CdGa4P4Se (R3m)

This crystal was derived from CdIn4P4Se (R3m; itself a constructed crystal) by replacing In by Ga.

The geometry is from r2SCAN (VASP, 450 eV cutoff) under symmetry constraints. Single-point runs followed with the hybrid HSE06 (VASP). Values from PBEsol (VASP) follow a separate relaxation.

Computing times, on virtual CPUs of a shared Intel Xeon server
Method | k-points | One run
r2SCAN (VASP) | 7×7×7 | 3.7 min on 2 CPUs
PBEsol (VASP) | 7×7×7 | 3.9 min on 1 CPU
HSE06 (VASP) | 4×4×4 | 11 min on 16 CPUs
One run is the wall time to compute the 10-atom cell from scratch, at fixed geometry with those k-points, plus any analysis of its bands, orbitals and charges, which differs between methods.

The formation energy's elemental references include orthorhombic P.

The crystal is trigonal (R3m). Its primitive cell in JSON:
{"lattice_angstrom": [[3.905, 0.0, 0.0], [-1.9525, -3.3819, 0.0], [0.0, 2.2546, -16.3838]], "species": ["P", "P", "P", "P", "Se", "Cd", "Ga", "Ga", "Ga", "Ga"], "fractional": [[0.0521, 0.1042, 0.1562], [0.2432, 0.4864, 0.7296], [0.4491, 0.8982, 0.3473], [0.8461, 0.6922, 0.5382], [0.6408, 0.2815, 0.9223], [0.0014, 0.0027, 0.0041], [0.1948, 0.3897, 0.5845], [0.4008, 0.8016, 0.2024], [0.5916, 0.1832, 0.7748], [0.7978, 0.5956, 0.3934]]}

Band gap (eV): r2SCAN gives 1.67, HSE06 gives 2.18, PBEsol gives 1.19
Formation energy (eV/atom): r2SCAN gives −0.519, PBEsol gives −0.394
Volume per atom (Å³): r2SCAN gives 21.64, PBEsol gives 21.42
Harmonic-mean electron mass (m_e): r2SCAN gives 0.146, PBEsol gives 0.104

In r2SCAN the gap is direct; the valence edge is mainly Se p and P p; the conduction edge is mainly Ga s and P s.

At 0 K, the machine-learned potential PET-MAD-S 1.6 finds no imaginary vibration in a supercell of 40 atoms.